Relaxed structures: InS

The crystal structure of InS at 1.5 GPa was changed from I4/mmm to rocksalt or zinc blende. The composition was held, and the atoms and the lattice relaxed at 1.5 GPa within each structure's symmetry.

InS (I4/mmm), at 1.5 GPa, relaxed in r2SCAN (VASP):
{"group": "I4/mmm", "cell": {"a": 3.954, "c": 11.204}, "sites": [["In", "4e", 0, 0, 0.1238], ["S", "4e", 0, 0, 0.3488]]}

InS (I4/mmm), at 1.5 GPa, relaxed in PBEsol (GPAW):
{"group": "I4/mmm", "cell": {"a": 3.914, "c": 11.054}, "sites": [["In", "4e", 0, 0, 0.1243], ["S", "4e", 0, 0, 0.3517]]}

InS (I4/mmm), at 1.5 GPa, relaxed in MS-PBEl (VASP):
{"group": "I4/mmm", "cell": {"a": 3.973, "c": 11.23}, "sites": [["In", "4e", 0, 0, 0.1236], ["S", "4e", 0, 0, 0.3487]]}

InS (I4/mmm), at 1.5 GPa, relaxed in SCAN (GPAW):
{"group": "I4/mmm", "cell": {"a": 3.943, "c": 11.125}, "sites": [["In", "4e", 0, 0, 0.1231], ["S", "4e", 0, 0, 0.349]]}

InS (Fm-3m), at 1.5 GPa, relaxed in r2SCAN (VASP):
{"group": "Fm-3m", "cell": {"a": 5.597}, "sites": [["In", "4a", 0, 0, 0], ["S", "4b", 0, 0, 0.5]]}

InS (Fm-3m), at 1.5 GPa, relaxed in PBEsol (GPAW):
{"group": "Fm-3m", "cell": {"a": 5.537}, "sites": [["In", "4a", 0, 0, 0], ["S", "4b", 0, 0, 0.5]]}

InS (Fm-3m), at 1.5 GPa, relaxed in MS-PBEl (VASP):
{"group": "Fm-3m", "cell": {"a": 5.626}, "sites": [["In", "4a", 0, 0, 0], ["S", "4b", 0, 0, 0.5]]}

InS (Fm-3m), at 1.5 GPa, relaxed in SCAN (GPAW):
{"group": "Fm-3m", "cell": {"a": 5.581}, "sites": [["In", "4a", 0, 0, 0], ["S", "4b", 0, 0, 0.5]]}

InS (Fm-3m), at 1.5 GPa, relaxed in HSE06 (VASP):
{"group": "Fm-3m", "cell": {"a": 5.586}, "sites": [["In", "4a", 0, 0, 0], ["S", "4b", 0, 0, 0.5]]}

InS (F-43m), at 1.5 GPa, relaxed in r2SCAN (VASP):
{"group": "F-43m", "cell": {"a": 6.18}, "sites": [["In", "4a", 0, 0, 0], ["S", "4d", 0.25, 0.25, 0.75]]}

InS (F-43m), at 1.5 GPa, relaxed in PBEsol (GPAW):
{"group": "F-43m", "cell": {"a": 6.119}, "sites": [["In", "4a", 0, 0, 0], ["S", "4d", 0.25, 0.25, 0.75]]}

InS (F-43m), at 1.5 GPa, relaxed in MS-PBEl (VASP):
{"group": "F-43m", "cell": {"a": 6.233}, "sites": [["In", "4a", 0, 0, 0], ["S", "4d", 0.25, 0.25, 0.75]]}

InS (F-43m), at 1.5 GPa, relaxed in SCAN (GPAW):
{"group": "F-43m", "cell": {"a": 6.152}, "sites": [["In", "4a", 0, 0, 0], ["S", "4d", 0.25, 0.25, 0.75]]}

InS (F-43m), at 1.5 GPa, relaxed in HSE06 (VASP):
{"group": "F-43m", "cell": {"a": 6.174}, "sites": [["In", "4a", 0, 0, 0], ["S", "4d", 0.25, 0.25, 0.75]]}
